Relaxed structures from a DFT study of the reaction Si-Si + NH3 → Si-NH2 + H-Si of one molecule with one Si-Si bond in hydrogenated amorphous silicon, with 10% H (modelled as H12Si108)

They can include metastable forms, forms that only their symmetry keeps from distorting, and reference structures, such as a clean host or a free molecule. Many lattices were held, and may come from another functional. Learned potentials proposed many of the starting structures, and made any amorphous part.

A cell of the film with the gas or its products, at a minimum along the reaction's path (15 H, 1 N and 108 Si atoms), relaxed in r2SCAN+rVV10:
124
Lattice="12.8895 0.1706 -0.2173 0.1676 13.565 -0.2378 -0.2162 -0.2357 13.3633" pbc="T T T"
H 11.965 3.537 -0.26
Si 12.37 2.108 -0.167
Si 4.135 9.028 0.147
Si 11.471 10.679 0.166
Si 4.772 13.243 0.16
Si 6.22 6.195 0.363
H 0.534 8.127 0.407
Si 8.482 5.3 0.522
H 11.051 7.151 0.608
Si 9.567 7.363 0.643
Si 0.854 11.128 0.673
H 11.266 13.491 1.02
Si 3.17 3.387 1.193
H 1.862 4.114 1.202
Si 7.27 9.968 1.186
Si 8.547 13.345 1.199
Si 6.548 12.155 1.309
Si 5.776 8.223 1.542
Si 7.116 1.838 1.707
Si 11.977 1.01 1.827
Si 4.806 4.976 1.778
Si 2.732 10.015 1.799
Si 3.162 13.396 1.879
Si 0.935 12.887 2.161
Si 8.181 3.801 2.309
Si 9.106 9.054 2.279
Si 10.888 10.558 2.506
Si 3.367 1.875 2.99
H 10.964 6.641 2.952
Si 9.658 12.595 3.146
H 12.771 4.738 3.238
Si 3.867 11.653 3.248
Si 3.558 6.188 3.287
Si 2.506 8.221 3.38
Si 6.426 4.757 3.505
Si 5.995 12.584 3.517
Si 5.593 1.439 3.577
Si 10.693 1.054 3.742
Si 4.911 8.197 3.759
Si 9.352 2.891 4.107
Si 10.51 6.772 4.371
Si 8.615 8.166 4.387
Si 12.413 10.39 4.381
Si 0.661 12.296 4.456
Si 6.641 6.886 4.613
Si 7.96 12.019 4.7
Si 0.405 4.651 4.857
Si 2.723 4.735 5.02
Si 2.71 2.327 5.204
Si 5.91 3.204 5.179
Si 1.08 8.419 5.243
Si 10.08 4.708 5.334
Si 2.828 12.028 5.28
Si 12.146 0.708 5.456
Si 12.498 6.845 5.576
Si 7.898 2.199 5.813
Si 8.61 10.056 5.84
Si 0.485 2.568 5.965
H 11.214 4.235 6.19
Si 10.932 10.696 6.187
Si 7.559 0.055 6.624
Si 3.355 0.498 6.661
Si 6.719 6.317 6.863
Si 3.31 10.422 6.915
Si 11.357 12.946 6.874
Si 2.743 8.117 7.04
Si 5.279 4.496 7.135
Si 8.786 5.282 7.132
Si 3.235 5.659 7.114
Si 5.44 -0.028 7.666
Si 8.345 3.15 7.859
Si 12.086 7.308 7.883
Si 12.109 9.655 7.915
Si 7.356 10.087 7.894
Si 5.26 11.273 8.032
Si 9.4 13.351 8.03
Si 1.274 10.706 8.196
Si 0.788 2.906 8.286
Si 0.335 12.792 8.545
Si 1.901 0.861 8.624
Si 6.632 7.941 8.575
Si 10.118 6.276 8.712
Si 6.282 3.352 8.932
Si 2.108 4.728 9.045
Si 9.751 1.895 9.174
Si 8.937 11.331 9.251
Si 2.542 7.98 9.448
Si 11.824 3.007 9.563
Si 5.495 1.219 9.66
Si 0.76 6.496 9.757
Si 8.239 6.937 9.918
Si 11.091 10.464 9.885
Si 4.837 7.649 10.088
Si 2.2 10.126 10.22
Si 4.336 11.035 10.199
Si 12.301 12.492 10.427
Si 7.173 4.878 10.479
Si 10.857 4.983 10.513
Si 3.273 1.019 10.584
H 12.503 2.232 10.658
Si 3.342 4.582 11.189
Si 8.964 1.785 11.341
Si 8.088 11.883 11.347
Si 6.953 0.527 11.408
Si 5.305 5.808 11.453
Si 12.357 6.732 11.547
Si 5.137 9.411 11.581
Si 3.401 12.618 11.551
Si 10.987 8.855 11.667
Si 8.956 4.105 11.794
Si 10.801 0.428 11.946
Si 8.809 8.09 11.889
Si 1.3 11.566 11.88
H 2.341 5.303 12.053
Si 7.31 9.838 12.242
Si 3.631 2.558 12.351
H 1.146 8.509 12.478
H 12.578 5.762 12.674
N 0.788 7.641 12.895
Si 9.838 12.354 12.876
H 3.248 7.545 13.042
Si 5.587 1.398 13.136
H 0.721 1.582 13.097
H 1.597 7.065 13.138

A cell of the film with the gas or its products, at a minimum along the reaction's path (15 H, 1 N and 108 Si atoms), relaxed in r2SCAN+rVV10:
124
Lattice="12.8895 0.1706 -0.2173 0.1676 13.565 -0.2378 -0.2162 -0.2357 13.3633" pbc="T T T"
Si 12.408 2.093 -0.197
Si 4.038 8.948 0.096
Si 11.529 10.691 0.132
Si 4.8 13.239 0.127
Si 6.206 6.185 0.335
Si 8.469 5.307 0.503
H 11.05 7.1 0.522
Si 9.573 7.361 0.586
Si 0.909 11.1 0.614
H 11.286 13.485 0.981
H 0.739 7.25 1.058
Si 7.228 9.926 1.133
Si 3.189 3.403 1.182
H 1.859 4.096 1.194
Si 8.566 13.334 1.158
Si 6.573 12.137 1.268
Si 5.715 8.189 1.528
Si 7.14 1.827 1.67
Si 12.011 0.99 1.789
Si 4.78 5.026 1.794
H 12.678 8.418 1.752
Si 2.738 9.976 1.783
Si 3.201 13.363 1.856
N 0.499 7.503 2.026
Si 0.969 12.863 2.105
H 12.925 6.857 2.229
Si 9.109 9.059 2.218
Si 8.191 3.793 2.277
Si 10.891 10.574 2.461
Si 3.392 1.855 2.947
H 10.953 6.564 2.899
Si 2.065 8.036 3.039
Si 9.679 12.612 3.109
H 12.818 4.755 3.214
Si 3.891 11.596 3.22
Si 3.627 6.364 3.309
Si 5.617 1.425 3.543
Si 6.447 4.759 3.469
Si 6.013 12.558 3.479
Si 10.727 1.065 3.702
Si 4.979 8.273 3.816
Si 9.377 2.895 4.072
Si 10.545 6.749 4.331
Si 8.683 8.161 4.334
Si 12.423 10.403 4.346
Si 0.695 12.296 4.407
Si 6.724 6.902 4.522
Si 7.987 12.016 4.662
Si 0.469 4.659 4.836
Si 2.782 4.775 4.951
Si 5.938 3.2 5.142
Si 1.088 8.418 5.149
Si 2.773 2.352 5.159
Si 2.865 12.045 5.237
Si 10.124 4.694 5.316
Si 12.189 0.716 5.407
Si 12.526 6.854 5.516
Si 7.928 2.198 5.778
Si 8.649 10.053 5.793
Si 0.543 2.568 5.921
H 11.28 4.209 6.133
Si 10.953 10.722 6.148
Si 7.592 0.055 6.591
Si 3.399 0.514 6.617
Si 6.805 6.329 6.786
Si 11.397 12.968 6.833
Si 2.814 8.129 6.907
Si 3.357 10.436 6.855
Si 5.348 4.522 7.09
Si 8.854 5.272 7.128
Si 3.292 5.665 7.054
Si 5.474 -0.026 7.636
Si 8.386 3.142 7.827
Si 12.103 7.333 7.801
Si 7.399 10.092 7.848
Si 12.143 9.678 7.858
Si 5.3 11.269 7.996
Si 9.443 13.361 7.996
Si 1.317 10.716 8.132
Si 0.84 2.915 8.241
Si 6.69 7.938 8.518
Si 0.378 12.803 8.497
Si 1.949 0.867 8.586
Si 10.184 6.274 8.714
Si 6.325 3.364 8.898
Si 2.162 4.736 8.989
Si 9.789 1.901 9.156
Si 8.972 11.339 9.216
Si 2.598 8.013 9.331
Si 11.892 2.985 9.54
Si 5.529 1.232 9.626
Si 0.826 6.545 9.614
Si 11.135 10.488 9.832
Si 8.287 6.95 9.882
Si 4.875 7.635 10.014
Si 2.228 10.125 10.161
Si 4.367 11.022 10.164
Si 7.222 4.889 10.444
Si 12.35 12.504 10.382
Si 10.913 4.948 10.537
Si 3.308 1.025 10.559
H 12.571 2.207 10.629
Si 3.369 4.59 11.146
Si 8.999 1.785 11.32
Si 12.306 6.771 11.295
Si 8.093 11.871 11.308
Si 6.98 0.533 11.377
Si 5.339 5.804 11.408
Si 3.439 12.614 11.513
Si 11.063 8.9 11.625
Si 5.108 9.367 11.555
Si 8.978 4.106 11.796
Si 8.866 8.117 11.84
Si 1.34 11.554 11.828
Si 10.835 0.419 11.912
H 2.391 5.349 11.997
Si 7.297 9.816 12.195
Si 3.653 2.575 12.329
H 0.185 6.261 12.756
Si 9.855 12.343 12.831
H 2.892 7.625 12.991
Si 5.606 1.4 13.106
H 0.756 1.569 13.058
H 11.791 3.29 13.078

A cell of the film with the gas or its products, at a minimum along the reaction's path (15 H, 1 N and 108 Si atoms), relaxed in r2SCAN+rVV10:
124
Lattice="12.8895 0.1706 -0.2173 0.1676 13.565 -0.2378 -0.2162 -0.2357 13.3633" pbc="T T T"
H 11.947 3.612 -0.17
Si 12.368 2.182 -0.112
H 1.19 7.049 -0.03
Si 4.006 9.044 0.13
Si 4.77 13.296 0.169
Si 11.447 10.875 0.265
Si 6.239 6.23 0.357
Si 8.511 5.371 0.554
H 11.09 7.248 0.626
H 0.251 5.863 0.672
Si 9.612 7.434 0.665
Si 0.856 11.177 0.692
H 11.257 13.561 1.057
Si 3.18 3.439 1.19
H 1.871 4.16 1.226
Si 7.213 9.998 1.208
Si 8.527 13.426 1.235
Si 6.541 12.207 1.317
Si 5.695 8.244 1.508
Si 7.107 1.909 1.726
Si 4.819 5.02 1.769
Si 2.715 10.072 1.833
Si 11.985 1.065 1.868
Si 3.168 13.446 1.895
Si 0.945 12.941 2.177
Si 8.194 3.863 2.326
Si 9.08 9.113 2.291
Si 10.846 10.639 2.559
Si 3.378 1.927 2.988
H 11.019 6.725 3.006
Si 9.639 12.677 3.181
H 12.78 4.824 3.276
Si 3.549 6.228 3.259
Si 3.863 11.703 3.267
Si 2.512 8.271 3.404
Si 6.436 4.826 3.51
Si 5.987 12.638 3.524
Si 5.594 1.497 3.59
Si 10.695 1.12 3.776
Si 4.911 8.193 3.756
Si 9.365 2.964 4.125
Si 10.536 6.838 4.417
Si 8.636 8.229 4.407
Si 12.409 10.437 4.406
Si 0.662 12.342 4.469
Si 6.679 6.942 4.634
Si 7.945 12.073 4.715
Si 0.433 4.707 4.892
Si 2.753 4.776 4.997
Si 2.731 2.369 5.201
Si 5.924 3.269 5.18
Si 1.089 8.463 5.27
Si 2.828 12.072 5.299
Si 10.111 4.767 5.367
Si 12.15 0.748 5.479
Si 12.521 6.891 5.64
Si 7.905 2.259 5.808
Si 8.62 10.119 5.862
Si 0.508 2.601 5.957
H 11.271 4.266 6.171
Si 10.948 10.726 6.229
Si 7.545 0.118 6.616
Si 3.369 0.54 6.663
Si 6.821 6.373 6.892
Si 3.304 10.468 6.941
Si 11.363 12.985 6.904
Si 5.356 4.573 7.132
Si 3.313 5.716 7.056
Si 2.758 8.158 7.069
Si 8.888 5.336 7.218
Si 5.445 0.024 7.683
Si 8.356 3.198 7.852
Si 7.36 10.151 7.911
Si 12.157 7.343 7.968
Si 12.114 9.698 7.983
Si 9.373 13.392 8.012
Si 5.256 11.322 8.054
Si 1.276 10.748 8.236
Si 0.829 2.938 8.266
Si 1.927 0.897 8.621
Si 6.703 7.995 8.606
Si 0.354 12.847 8.562
Si 10.228 6.308 8.838
Si 6.31 3.417 8.947
Si 2.237 4.725 8.947
Si 9.722 1.905 9.156
Si 8.902 11.426 9.269
Si 11.824 2.913 9.491
Si 2.599 8.007 9.495
Si 5.505 1.28 9.674
Si 0.9 6.444 9.739
Si 11.058 10.637 9.88
Si 8.33 7.024 9.955
Si 4.901 7.691 10.111
Si 4.329 11.069 10.219
Si 2.193 10.148 10.259
Si 12.321 12.597 10.447
Si 7.282 4.936 10.468
Si 3.278 1.068 10.592
H 12.486 2.138 10.592
Si 10.905 4.83 10.565
Si 3.467 4.618 11.115
Si 8.964 1.819 11.337
Si 6.944 0.577 11.432
Si 5.413 5.833 11.433
Si 8.077 11.942 11.389
H 12.023 8.22 11.644
Si 5.112 9.448 11.618
Si 3.398 12.665 11.561
H 0.803 4.046 11.659
Si 0.079 5.362 11.668
Si 10.93 9.227 11.758
Si 8.978 4.115 11.852
Si 8.86 8.18 11.929
Si 1.298 11.607 11.9
Si 10.816 0.516 11.971
H 2.593 5.51 11.951
Si 3.633 2.624 12.345
Si 7.293 9.881 12.272
Si 9.826 12.482 12.923
H 2.875 7.718 13.016
H 0.716 1.684 13.136
Si 5.577 1.458 13.154
N 0.215 6.155 13.186

A cell of the film after the reaction (15 H, 1 N and 108 Si atoms), relaxed in r2SCAN+rVV10:
124
Lattice="12.8895 0.1706 -0.2173 0.1676 13.565 -0.2378 -0.2162 -0.2357 13.3633" pbc="T T T"
H 11.931 3.618 -0.171
Si 12.363 2.195 -0.121
N 0.426 6.34 -0.103
H 0.217 7.309 0.096
Si 4.001 9.037 0.113
Si 4.775 13.302 0.158
Si 6.242 6.233 0.343
Si 11.456 10.88 0.257
Si 8.511 5.373 0.542
H 1.146 5.976 0.511
H 11.074 7.234 0.638
Si 9.6 7.439 0.657
Si 0.866 11.181 0.68
H 11.262 13.558 1.047
Si 3.193 3.437 1.18
H 1.876 4.147 1.223
Si 7.211 10.004 1.196
Si 8.532 13.428 1.224
Si 6.544 12.213 1.307
Si 5.695 8.247 1.491
Si 7.114 1.912 1.714
Si 4.824 5.025 1.759
Si 2.726 10.075 1.82
Si 11.989 1.065 1.854
Si 3.173 13.45 1.884
Si 0.95 12.945 2.166
Si 8.199 3.867 2.315
Si 9.078 9.122 2.281
Si 10.85 10.643 2.55
Si 3.385 1.929 2.981
H 11.022 6.729 2.988
Si 3.553 6.232 3.249
Si 9.644 12.682 3.171
H 12.788 4.827 3.259
Si 3.868 11.708 3.256
Si 2.517 8.277 3.391
Si 6.442 4.83 3.499
Si 5.993 12.643 3.515
Si 5.602 1.5 3.58
Si 4.916 8.197 3.742
Si 10.701 1.124 3.764
Si 9.373 2.969 4.113
Si 10.542 6.844 4.399
Si 8.642 8.235 4.396
Si 12.415 10.441 4.396
Si 0.668 12.346 4.459
Si 6.684 6.947 4.621
Si 7.952 12.079 4.706
Si 0.437 4.711 4.875
Si 2.757 4.781 4.987
Si 2.736 2.375 5.192
Si 5.932 3.274 5.169
Si 1.095 8.467 5.257
Si 2.834 12.077 5.288
Si 10.117 4.774 5.352
Si 12.156 0.753 5.467
Si 12.526 6.895 5.622
Si 7.914 2.264 5.798
Si 0.512 2.608 5.945
Si 8.626 10.124 5.851
H 11.276 4.274 6.157
Si 10.954 10.732 6.218
Si 7.553 0.123 6.608
Si 3.375 0.545 6.653
Si 6.825 6.378 6.88
Si 3.312 10.473 6.928
Si 11.37 12.991 6.892
Si 3.32 5.721 7.045
Si 5.362 4.577 7.121
Si 2.765 8.163 7.056
Si 8.893 5.341 7.204
Si 5.451 0.03 7.672
Si 8.368 3.202 7.843
Si 7.366 10.156 7.899
Si 12.168 7.346 7.95
Si 12.124 9.7 7.968
Si 5.263 11.328 8.043
Si 9.383 13.4 8.004
Si 1.284 10.755 8.223
Si 0.836 2.946 8.254
Si 1.932 0.904 8.61
Si 6.705 8.001 8.593
Si 0.36 12.853 8.55
Si 10.233 6.319 8.82
Si 6.319 3.423 8.934
Si 2.24 4.734 8.938
Si 9.736 1.913 9.15
Si 8.909 11.43 9.257
Si 11.836 2.932 9.487
Si 2.599 8.01 9.48
Si 5.511 1.287 9.662
Si 0.9 6.449 9.732
Si 8.335 7.031 9.938
Si 11.07 10.641 9.864
Si 4.902 7.698 10.096
Si 2.2 10.151 10.246
Si 4.334 11.074 10.208
Si 12.327 12.603 10.436
Si 7.29 4.944 10.454
Si 3.284 1.074 10.581
H 12.504 2.167 10.592
Si 10.903 4.851 10.553
Si 3.477 4.629 11.102
Si 8.97 1.825 11.327
Si 6.95 0.583 11.42
Si 5.422 5.841 11.417
Si 8.081 11.946 11.377
Si 3.404 12.671 11.549
H 12.011 8.218 11.614
Si 5.112 9.451 11.608
Si 0.049 5.42 11.698
Si 10.921 9.236 11.748
H 0.782 4.125 11.794
Si 8.982 4.123 11.84
H 2.611 5.527 11.937
Si 8.855 8.182 11.918
Si 1.304 11.612 11.886
Si 10.82 0.521 11.962
Si 3.642 2.633 12.331
Si 7.292 9.887 12.26
Si 9.829 12.484 12.91
H 2.855 7.723 13.008
Si 5.584 1.463 13.142
H 0.711 1.699 13.127

A cell of the film with the gas or its products, at a minimum along the reaction's path (15 H, 1 N and 108 Si atoms), relaxed in r2SCAN+rVV10:
124
Lattice="13.5731 0.2809 -0.1255 0.2768 13.2642 -0.0296 -0.1275 -0.0315 12.9481" pbc="T T T"
Si 12.767 11.53 0.047
Si 0.358 1.579 0.115
Si 2.942 10.142 0.099
H 11.303 1.006 0.175
H 12.399 10.097 0.196
Si 1.534 3.523 0.371
Si 7.271 3.381 0.503
Si 10.766 2.314 0.644
H 12.466 7.91 0.576
H 11.886 3.283 0.766
Si 6.851 7.293 1.126
Si 8.758 8.719 1.057
Si 0.285 7.346 1.159
Si 9.043 12.724 1.205
Si 3.391 2.345 1.272
Si 7.15 1.161 1.404
Si 7.633 10.793 1.354
Si 0.874 5.191 1.884
Si 3.134 5.813 1.853
H 11.938 5.955 1.883
Si 7.46 5.141 1.985
Si 2.937 11.363 2.145
Si 12.79 12.354 2.24
Si 0.191 0.814 2.406
H 11.411 9.585 2.446
Si 2.604 0.491 2.512
Si 10.337 8.603 2.802
Si 10.414 1.948 2.879
Si 3.963 3.949 2.918
Si 1.088 8.556 2.995
Si 10.539 12.87 2.958
Si 11.182 6.424 3.075
Si 3.373 7.715 3.126
Si 5.724 8.111 3.067
Si 0.93 10.838 3.326
Si 6.541 10.283 3.409
Si 9.311 5.194 3.482
Si 6.547 0.779 3.634
Si 5.993 4.611 3.734
Si 12.572 2.476 3.779
Si 4.439 11.083 3.906
Si 0.277 4.204 4.033
Si 4.327 0.128 4.183
Si 9.118 3.045 4.45
Si 8.79 12.81 4.606
Si 6.832 2.779 4.811
Si 2.548 4.111 4.823
Si 6.366 6.659 4.813
Si 12.589 6.184 4.952
Si 0.594 7.562 5.019
Si 9.559 8.937 5.002
Si 2.721 6.608 5.08
Si 8.655 6.699 5.133
Si 7.937 10.661 5.28
Si 1.193 11.13 5.676
Si 9.642 1.232 5.891
Si 11.982 1.51 5.898
Si 3.457 10.398 5.938
Si 4.431 0.687 6.442
Si 13.693 9.494 6.476
Si 3.569 8.121 6.645
Si 11.354 9.045 6.573
Si 3.079 2.652 6.677
Si 0.395 13.111 6.793
Si 5.609 7.189 6.908
Si 6.215 2.143 7.042
Si 11.626 6.746 7.069
H 2.612 5.344 7.204
Si 9.408 5.982 7.204
Si 6.826 10.797 7.43
H 1.078 5.866 7.516
Si 4.598 11.775 7.485
Si 1.384 1.632 7.846
Si 8.415 1.836 7.779
Si 11.56 2.672 7.939
N 1.997 5.697 7.945
Si 4.617 3.436 8.273
Si 9.547 3.852 8.283
Si 6.545 8.673 8.41
Si 10.206 9.577 8.542
H 1.887 4.923 8.607
Si 4.977 5.725 8.64
Si 8.685 7.731 8.601
Si 3.084 7.396 8.819
Si 0.889 8.512 8.804
Si 8.61 11.326 8.874
Si 13.447 12.785 8.867
Si 13.511 3.215 9.064
Si 12.763 7.221 9.167
Si 8.941 0.304 9.445
Si 3.31 11.611 9.481
Si 11.283 0.877 9.551
Si 1.676 0.275 9.69
Si 1.1 10.648 9.75
Si 4.853 8.556 10.198
Si 0.145 5.015 10.284
Si 11.328 8.711 10.417
Si 9.742 4.561 10.538
Si 6.435 5.624 10.502
Si 3.96 2.982 10.569
Si 8.561 6.556 10.59
Si 7.59 1.453 11.032
Si 12.503 2.257 11.023
H 12.32 9.624 11.049
Si 8.308 10.481 11.051
Si 6.175 3.444 11.264
H 1.182 8.24 11.263
Si 4.387 10.535 11.323
Si 2.261 4.529 11.396
Si 11.909 4.506 11.362
H 9.453 11.249 11.642
Si 9.323 8.419 11.743
Si 1.808 0.242 11.984
Si 5.444 7.074 12.01
Si 1.147 11.327 12.018
Si 8.992 2.967 12.133
H 11.616 12.133 12.115
Si 3.924 1.239 12.181
Si 6.433 11.215 12.254
Si 6.054 0.275 12.41
Si 3.33 6.275 12.55
Si 1.809 8.016 12.612
H 11.819 5.082 12.735
H 9.538 12.757 12.804

A cell of the film with the gas or its products, at a minimum along the reaction's path (15 H, 1 N and 108 Si atoms), relaxed in r2SCAN+rVV10:
124
Lattice="13.5731 0.2809 -0.1255 0.2768 13.2642 -0.0296 -0.1275 -0.0315 12.9481" pbc="T T T"
Si 0.38 1.585 0.129
Si 2.969 10.144 0.113
Si 12.787 11.54 0.053
H 11.318 1.027 0.2
H 12.395 10.114 0.193
Si 1.557 3.534 0.365
Si 7.285 3.399 0.498
H 12.497 7.93 0.579
Si 10.782 2.338 0.662
H 11.901 3.309 0.777
Si 6.879 7.301 1.148
Si 8.779 8.728 1.055
Si 0.31 7.351 1.169
Si 9.064 12.739 1.211
Si 3.411 2.355 1.275
Si 7.171 1.18 1.412
Si 7.658 10.803 1.363
Si 0.897 5.192 1.883
Si 3.158 5.819 1.889
H 11.932 5.959 1.852
Si 7.475 5.146 1.994
Si 2.96 11.371 2.155
Si 12.814 12.361 2.247
Si 0.215 0.821 2.42
H 11.433 9.594 2.447
Si 2.629 0.502 2.52
Si 10.358 8.611 2.798
Si 10.436 1.963 2.895
Si 3.963 3.934 2.94
Si 1.13 8.559 2.997
Si 10.562 12.885 2.962
Si 11.196 6.431 3.055
Si 5.737 8.114 3.084
Si 3.395 7.701 3.206
Si 0.952 10.838 3.332
Si 6.565 10.285 3.416
Si 9.327 5.208 3.487
Si 6.571 0.793 3.643
Si 5.999 4.611 3.732
Si 12.596 2.486 3.791
Si 4.466 11.092 3.91
Si 0.305 4.214 4.032
Si 4.354 0.136 4.193
Si 9.135 3.062 4.463
Si 8.814 12.824 4.611
Si 6.849 2.794 4.82
Si 6.376 6.653 4.825
Si 2.562 4.133 4.863
Si 12.602 6.195 4.925
Si 0.629 7.552 5.005
Si 9.588 8.946 5.004
Si 8.667 6.711 5.139
Si 2.733 6.561 5.169
Si 7.968 10.672 5.28
Si 1.216 11.124 5.682
Si 9.652 1.25 5.903
Si 11.996 1.511 5.909
Si 3.48 10.398 5.937
Si 4.451 0.694 6.455
Si 11.387 9.051 6.579
Si 0.161 9.194 6.6
Si 3.067 2.627 6.67
Si 3.576 8.128 6.689
Si 0.391 13.085 6.802
Si 5.616 7.197 6.923
Si 11.642 6.748 7.048
Si 6.215 2.188 7.059
Si 9.434 5.98 7.199
H 0.58 4.587 7.35
N 1.408 5.179 7.278
H 1.095 6.14 7.416
Si 6.86 10.804 7.429
Si 4.626 11.775 7.486
Si 1.393 1.586 7.847
Si 8.42 1.857 7.791
Si 11.588 2.666 7.957
H 2.023 4.951 8.06
Si 4.555 3.445 8.275
Si 9.578 3.855 8.295
Si 6.607 8.677 8.396
Si 4.847 5.76 8.624
Si 8.735 7.737 8.596
Si 10.251 9.587 8.554
Si 0.91 8.483 8.82
Si 8.64 11.329 8.879
Si 13.448 12.761 8.879
Si 3.214 7.637 8.951
Si -0.032 2.868 9.239
Si 12.783 7.176 9.153
Si 8.95 0.312 9.448
Si 3.333 11.598 9.48
Si 11.292 0.87 9.567
Si 1.685 0.247 9.701
Si 1.126 10.636 9.758
Si 0.212 4.984 10.233
Si 4.997 8.601 10.254
Si 11.351 8.677 10.424
Si 9.767 4.575 10.546
Si 6.396 5.624 10.467
Si 3.97 2.981 10.58
Si 8.544 6.55 10.572
Si 7.61 1.465 11.039
Si 12.495 2.244 11.056
H 12.354 9.558 11.083
Si 8.338 10.489 11.057
Si 6.185 3.448 11.254
Si 11.955 4.522 11.346
H 1.215 8.242 11.274
Si 4.415 10.564 11.341
Si 2.293 4.546 11.39
Si 9.325 8.408 11.735
H 9.488 11.246 11.651
Si 1.821 0.239 11.993
Si 5.478 7.058 12.036
Si 1.17 11.321 12.028
Si 9.013 2.981 12.139
H 11.65 12.163 12.118
Si 3.936 1.24 12.189
Si 6.466 11.237 12.262
Si 6.073 0.293 12.421
Si 3.351 6.279 12.578
Si 1.836 8.02 12.627
H 11.869 5.09 12.723
H 9.556 12.765 12.809

A cell of the film with the gas or its products, at a minimum along the reaction's path (15 H, 1 N and 108 Si atoms), relaxed in r2SCAN+rVV10:
124
Lattice="13.5731 0.2809 -0.1255 0.2768 13.2642 -0.0296 -0.1275 -0.0315 12.9481" pbc="T T T"
Si 12.716 11.527 0.029
Si 0.343 1.563 0.088
Si 2.885 10.109 0.053
H 11.331 1.002 0.153
H 12.364 10.089 0.172
Si 1.516 3.496 0.364
Si 7.302 3.338 0.51
H 12.446 7.878 0.536
Si 10.788 2.311 0.614
H 11.883 3.311 0.725
Si 8.706 8.691 1.048
Si 0.257 7.309 1.137
Si 6.79 7.271 1.1
Si 9.02 12.678 1.192
Si 3.37 2.324 1.268
Si 7.584 10.761 1.326
Si 7.137 1.112 1.381
Si 0.841 5.159 1.875
Si 3.101 5.781 1.857
H 11.87 5.941 1.86
Si 7.406 5.117 1.98
Si 2.899 11.335 2.092
Si 12.75 12.342 2.219
Si 0.163 0.795 2.375
H 11.344 9.575 2.442
Si 2.571 0.46 2.475
Si 10.393 1.926 2.84
Si 10.275 8.584 2.794
Si 3.907 3.919 2.937
Si 10.507 12.847 2.948
Si 1.039 8.529 2.978
Si 11.125 6.409 3.061
Si 5.652 8.083 3.051
Si 3.304 7.664 3.162
Si 0.898 10.819 3.272
Si 6.489 10.254 3.38
Si 9.254 5.183 3.482
Si 6.516 0.746 3.605
Si 12.545 2.459 3.747
Si 5.941 4.575 3.733
Si 4.391 11.055 3.855
Si 0.232 4.191 4.032
Si 4.292 0.094 4.137
Si 9.094 3.015 4.415
Si 8.756 12.79 4.596
Si 6.81 2.741 4.785
Si 6.291 6.634 4.801
Si 2.499 4.104 4.852
Si 12.522 6.168 4.94
Si 0.515 7.556 5.01
Si 9.458 8.917 4.974
Si 2.621 6.558 5.138
Si 8.575 6.679 5.132
Si 7.863 10.65 5.263
Si 1.16 11.142 5.613
Si 9.639 1.212 5.867
Si 11.978 1.507 5.865
Si 3.423 10.364 5.886
Si 4.389 0.649 6.392
Si 13.541 9.568 6.362
Si 11.236 9.053 6.524
Si 3.499 8.098 6.633
Si 3.104 2.666 6.672
Si 0.409 13.128 6.75
Si 5.548 7.166 6.91
Si 6.231 2.02 6.998
Si 11.553 6.766 7.047
Si 9.338 5.988 7.206
Si 6.767 10.782 7.428
Si 4.535 11.747 7.447
Si 1.402 1.634 7.81
Si 8.43 1.812 7.759
H 1.483 6.026 7.776
Si 11.568 2.712 7.885
Si 4.701 3.295 8.277
Si 9.54 3.853 8.26
H 2.799 5.297 8.422
Si 6.47 8.649 8.416
Si 10.129 9.564 8.522
Si 5.426 5.488 8.561
N 2.107 6.03 8.592
Si 8.619 7.707 8.642
Si 0.599 8.727 8.704
Si 2.719 7.725 8.772
Si 13.426 12.893 8.838
Si 8.565 11.326 8.861
Si 13.543 3.255 8.985
Si 12.7 7.25 9.135
Si 8.952 0.295 9.428
H 4.283 6.028 9.364
Si 3.251 11.598 9.446
Si 11.277 0.948 9.521
Si 1.681 0.309 9.676
Si 0.99 10.752 9.739
Si 0.326 5.092 10.069
Si 4.724 8.446 10.158
Si 11.303 8.747 10.397
Si 9.861 4.531 10.521
Si 3.993 2.967 10.578
Si 6.63 5.55 10.578
Si 8.699 6.526 10.638
Si 7.61 1.419 11.034
Si 12.543 2.303 10.972
H 12.287 9.697 10.982
Si 8.265 10.455 11.029
Si 12.066 4.571 11.236
H 1.175 8.18 11.231
Si 6.208 3.392 11.29
Si 4.319 10.47 11.265
Si 2.242 4.468 11.38
H 9.386 11.25 11.628
Si 9.34 8.435 11.759
Si 5.417 6.98 11.95
Si 1.805 0.235 11.97
Si 1.098 11.336 12.013
Si 9.019 2.957 12.109
H 11.569 12.121 12.087
Si 3.928 1.221 12.18
Si 6.373 11.159 12.215
Si 6.044 0.23 12.382
Si 3.31 6.202 12.546
H 11.943 5.108 12.628
Si 1.793 7.961 12.586
H 9.527 12.716 12.798
